Relaxed structures: MgS/Zn0.0625Mg0.9375S0.6875Te0.3125 on GaAs(001)

Each layer is strained to the substrate's lattice, and an alloy is one quasirandom cell.

Bulk Zn0.0625Mg0.9375S0.6875Te0.3125, strained in its (001) plane (15 Mg, 11 S, 5 Te and 1 Zn atoms), relaxed in r2SCAN+rVV10:
32
Lattice="7.9917 0 0 0 7.9917 0 0 0 12.3095" pbc="T T T"
Mg 4.169 7.991 0.494
Zn 7.884 0.028 0.574
Mg 3.985 3.991 0.735
Mg 0.003 3.98 0.753
Te 1.988 0.05 2.113
S 6.036 0.034 2.06
S 2.009 3.942 2.149
S 5.971 3.945 2.159
Mg 6.017 6.01 3.47
Mg 1.992 5.82 3.642
Mg 5.848 1.964 3.651
Mg 2.158 2.18 3.825
Te 7.96 2.041 5.388
S 4.028 2.063 5.374
Te 4.041 5.947 5.363
Te 7.956 5.943 5.39
Mg 3.772 0.169 6.896
Mg 4.019 3.849 7.119
Mg 0.165 7.99 7.122
Mg 7.989 3.993 7.286
S 2.034 0.018 8.647
Te 5.904 0.008 8.594
S 2.036 3.975 8.639
S 5.967 3.985 8.632
Mg 1.994 1.998 10.111
Mg 1.998 5.992 10.086
Mg 5.994 2.16 10.205
Mg 5.989 5.829 10.202
S 3.98 2.068 11.542
S 3.974 5.917 11.547
S 0.001 2.004 11.583
S 0.003 6 11.602

A superlattice of the two layers (46 Mg, 39 S, 9 Te and 2 Zn atoms), relaxed in r2SCAN:
96
Lattice="7.9917 0 0 0 7.9917 0 0 0 35.3627" pbc="T T T"
Mg 4.006 0.163 0.665
Mg 4.036 3.85 0.683
Mg 0.003 0.007 0.873
Mg 7.973 3.983 0.892
S 2.06 0.031 2.171
S 5.943 0.031 2.187
S 2.062 3.97 2.164
S 5.945 3.97 2.223
Mg 2.041 5.994 3.546
Mg 2.016 2.002 3.605
Mg 5.983 1.991 3.629
Mg 5.958 6.005 3.57
S 0.009 5.997 4.925
S 0.01 1.997 4.988
S 3.993 1.997 5.022
S 3.992 5.997 5
Mg 0.001 4.013 6.363
Mg 3.996 4.002 6.397
Mg 0.002 7.977 6.367
Mg 3.995 7.987 6.4
S 1.989 4 7.777
S 6.002 4 7.78
S 1.99 7.988 7.778
S 6.002 7.988 7.781
Mg 1.995 1.997 9.17
Mg 5.992 1.999 9.179
Mg 1.996 5.995 9.174
Mg 5.991 5.993 9.184
S 0.003 1.994 10.57
S 3.987 1.999 10.581
S 0.003 5.997 10.569
S 3.987 5.992 10.578
Mg 0.015 3.997 11.954
Mg 3.97 3.999 11.986
Mg 0.003 7.989 11.969
Mg 3.982 7.988 11.981
S 6.006 4.005 13.328
S 1.973 4.003 13.404
S 1.984 7.982 13.39
S 5.995 7.981 13.359
Mg 6.002 2.013 14.712
Mg 6.017 5.977 14.747
Mg 1.97 1.986 14.788
Mg 1.959 6.003 14.821
S 4.021 2.036 16.1
S 4.022 5.952 16.128
S 7.943 1.973 16.178
S 7.945 6.017 16.251
Mg 4.167 0.007 17.42
Zn 7.87 0.036 17.515
Mg 4.011 3.984 17.571
Mg 7.953 3.955 17.633
S 6.021 0.049 18.983
Te 1.989 0.061 19.017
S 2.014 3.938 18.967
S 5.953 3.942 19.048
Mg 5.999 6.011 20.34
Mg 5.841 1.976 20.542
Mg 1.982 5.795 20.478
Mg 2.158 2.216 20.683
Te 7.969 2.037 22.242
S 4.02 2.073 22.232
Te 4.022 5.946 22.21
Te 7.955 5.932 22.23
Mg 3.779 0.172 23.73
Mg 4.023 3.855 23.955
Mg 0.17 7.974 23.955
Mg 7.988 3.987 24.121
Te 5.912 0.006 25.418
S 2.041 0.015 25.465
S 2.039 3.976 25.455
S 5.969 3.985 25.459
Mg 1.992 1.998 26.906
Mg 2.008 5.989 26.887
Mg 5.998 2.158 27.022
Mg 5.994 5.829 27.018
S 3.974 2.069 28.332
S 3.975 5.916 28.345
S 0.014 2.007 28.37
S 0.019 5.987 28.395
Mg 4.174 0 29.58
Zn 7.905 0.025 29.652
Mg 0.022 3.967 29.848
Mg 3.965 3.987 29.826
S 6.049 0.043 31.119
Te 2 0.052 31.189
S 5.973 3.949 31.215
S 2.011 3.932 31.265
Mg 6.024 6.017 32.504
Mg 5.851 1.971 32.693
Mg 1.984 5.834 32.718
Mg 2.169 2.153 32.925
S 4.069 2.016 34.419
Te 7.943 2.003 34.429
Te 4.063 5.998 34.391
Te 7.94 5.981 34.444
